Relaxed surfaces of Tl2Rh2O7 (Fd-3m)

Miller indices refer to the conventional cell with roughly a = 10.1 Å. A slab's termination, or an adsorbate's site, needn't be the most stable one. Unless it was free, the lattice is the bulk crystal's, which may come from another functional.

A (111) slab (28 O, 8 Rh and 8 Tl atoms, net moment 5.6 μB), relaxed in RPBE with the first 22 atoms held:
44
Lattice="7.3344 0 0 -3.6672 6.3517 0 0 0 24.8798" pbc="T T F"
O 0.414 2.356 6.007
O 3.254 2.356 6.007
O 1.834 4.816 6.007
Tl 5.501 1.059 6.229
Rh 1.834 1.117 6.451
Rh 0.051 4.205 6.451
Rh 3.617 4.205 6.451
O -1.834 3.583 6.62
O -3.314 6.148 6.62
O -0.353 6.148 6.62
O 1.834 1.405 8.379
O 0.3 4.061 8.379
O 3.367 4.061 8.379
O 5.501 1.059 8.622
Tl 0 0 9.404
Tl 3.667 0 9.404
Tl -1.834 3.176 9.404
Rh 1.834 3.176 9.404
O -1.834 5.293 10.152
O 0.354 2.322 10.441
O 3.313 2.322 10.441
O 1.834 4.884 10.441
O 4.016 0.202 11.949
O 6.985 0.202 11.949
O 5.501 2.773 11.949
Rh 0 2.117 12.389
Rh 3.667 2.117 12.389
Rh 1.834 5.293 12.389
Tl -1.834 5.293 12.462
O 1.834 1.457 12.829
O 0.345 4.035 12.829
O 3.322 4.035 12.829
O -0.326 1.929 14.332
O 3.993 1.929 14.332
O 1.834 5.669 14.332
O -1.834 5.293 14.823
Tl 1.834 1.136 15.378
Tl 0.067 4.196 15.378
Tl 3.6 4.196 15.378
Rh 5.501 1.059 15.484
O 1.834 3.176 16.281
O 4.056 0.225 16.359
O 6.945 0.225 16.359
O 5.501 2.727 16.359

A (111) slab with OH added as an adsorbate (1 H, 29 O, 8 Rh and 8 Tl atoms, net moment 7.6 μB), relaxed in RPBE with the first 22 atoms held:
46
Lattice="7.3344 0 0 -3.6672 6.3517 0 0 0 24.8798" pbc="T T F"
O 4.054 0.223 6.019
O 6.948 0.223 6.019
O 5.501 2.73 6.019
O 1.834 3.176 6.114
Rh 5.501 1.059 6.891
Tl 1.834 1.13 7.009
Tl 0.062 4.199 7.009
Tl 3.605 4.199 7.009
O -1.834 5.293 7.598
O -0.332 1.926 8.044
O 3.999 1.926 8.044
O 1.834 5.676 8.044
O 1.834 1.468 9.523
O 0.354 4.03 9.523
O 3.313 4.03 9.523
Rh 0 2.117 9.982
Rh 3.667 2.117 9.982
Tl -1.834 5.293 9.982
Rh 1.834 5.293 9.982
O 4.021 0.204 10.441
O 6.98 0.204 10.441
O 5.501 2.767 10.441
O 0.351 2.321 11.942
O 3.31 2.324 11.934
O 1.838 4.879 11.935
O -1.815 5.305 12.315
Tl 3.719 0.025 12.813
Rh 1.843 3.179 12.987
Tl 5.464 3.151 13.023
Tl 3.627 6.328 13.023
O 5.429 1.016 13.773
O 1.842 1.425 13.983
O 3.315 4.021 14.033
O 0.331 4.064 13.99
O -3.299 6.163 15.55
O -1.802 3.581 15.572
Rh 1.86 1.117 15.888
Rh 0.076 4.218 15.901
O -0.361 6.138 15.883
Rh 3.673 4.228 16.016
Tl 5.505 1.054 16.178
O 0.431 2.354 16.3
O 3.287 2.349 16.396
O 1.847 4.835 16.423
O 4.246 4.582 17.872
H 3.504 4.323 18.449

A (111) slab with O2H added as an adsorbate (1 H, 30 O, 8 Rh and 8 Tl atoms, net moment 5.6 μB), relaxed in RPBE with the first 22 atoms held:
47
Lattice="7.3344 0 0 -3.6672 6.3517 0 0 0 24.8798" pbc="T T F"
O 4.054 0.223 6.019
O 6.948 0.223 6.019
O 5.501 2.73 6.019
O 1.834 3.176 6.114
Rh 5.501 1.059 6.891
Tl 1.834 1.13 7.009
Tl 0.062 4.199 7.009
Tl 3.605 4.199 7.009
O -1.834 5.293 7.598
O -0.332 1.926 8.044
O 3.999 1.926 8.044
O 1.834 5.676 8.044
O 1.834 1.468 9.523
O 0.354 4.03 9.523
O 3.313 4.03 9.523
Rh 0 2.117 9.982
Rh 3.667 2.117 9.982
Tl -1.834 5.293 9.982
Rh 1.834 5.293 9.982
O 4.021 0.204 10.441
O 6.98 0.204 10.441
O 5.501 2.767 10.441
O 0.362 2.319 11.937
O 3.308 2.325 11.934
O 1.83 4.889 11.951
O -1.845 5.259 12.312
Tl 5.507 3.115 12.807
Tl -0.011 0.04 12.991
Rh 1.838 3.165 12.995
Tl 3.672 0.028 13.054
O 5.525 1.155 13.772
O 1.846 1.454 14.031
O 0.316 4.01 14.011
O 3.353 4.038 13.986
O -0.305 6.131 15.532
O -3.315 6.129 15.562
O -1.818 3.613 15.908
Rh 0.055 4.191 15.917
Rh 3.63 4.183 15.891
Rh 1.851 1.046 15.984
Tl 5.52 1.076 16.175
O 1.842 4.805 16.3
O 3.28 2.334 16.375
O 0.415 2.341 16.54
O 1.857 0.465 17.878
H 0.936 2.078 18.103
O 1.373 1.426 18.759

A (111) slab (28 O, 8 Rh and 8 Tl atoms, net moment 4.8 μB), relaxed in RPBE with the first 22 atoms held:
44
Lattice="7.3344 0 0 -3.6672 6.3517 0 0 0 24.8798" pbc="T T F"
O 4.054 0.223 6.019
O 6.948 0.223 6.019
O 5.501 2.73 6.019
O 1.834 3.176 6.114
Rh 5.501 1.059 6.891
Tl 1.834 1.13 7.009
Tl 0.062 4.199 7.009
Tl 3.605 4.199 7.009
O -1.834 5.293 7.598
O -0.332 1.926 8.044
O 3.999 1.926 8.044
O 1.834 5.676 8.044
O 1.834 1.468 9.523
O 0.354 4.03 9.523
O 3.313 4.03 9.523
Rh 0 2.117 9.982
Rh 3.667 2.117 9.982
Tl -1.834 5.293 9.982
Rh 1.834 5.293 9.982
O 4.021 0.204 10.441
O 6.98 0.204 10.441
O 5.501 2.767 10.441
O 0.353 2.32 11.97
O 3.315 2.321 11.969
O 1.835 4.886 11.97
O -1.833 5.293 12.363
Tl 3.732 0.034 12.849
Tl 7.27 0.035 12.852
Tl 5.502 3.104 12.852
Rh 1.836 3.175 13.063
O 5.5 1.06 13.832
O 0.311 4.056 14.05
O 1.837 1.415 14.051
O 3.361 4.056 14.051
Rh 1.837 1.106 15.971
O -1.831 3.6 15.956
Rh 0.044 4.209 15.971
Rh 3.628 4.209 15.973
O -3.296 6.139 15.954
O -0.364 6.138 15.959
Tl 5.505 1.059 16.212
O 0.407 2.349 16.371
O 3.267 2.349 16.371
O 1.836 4.826 16.37
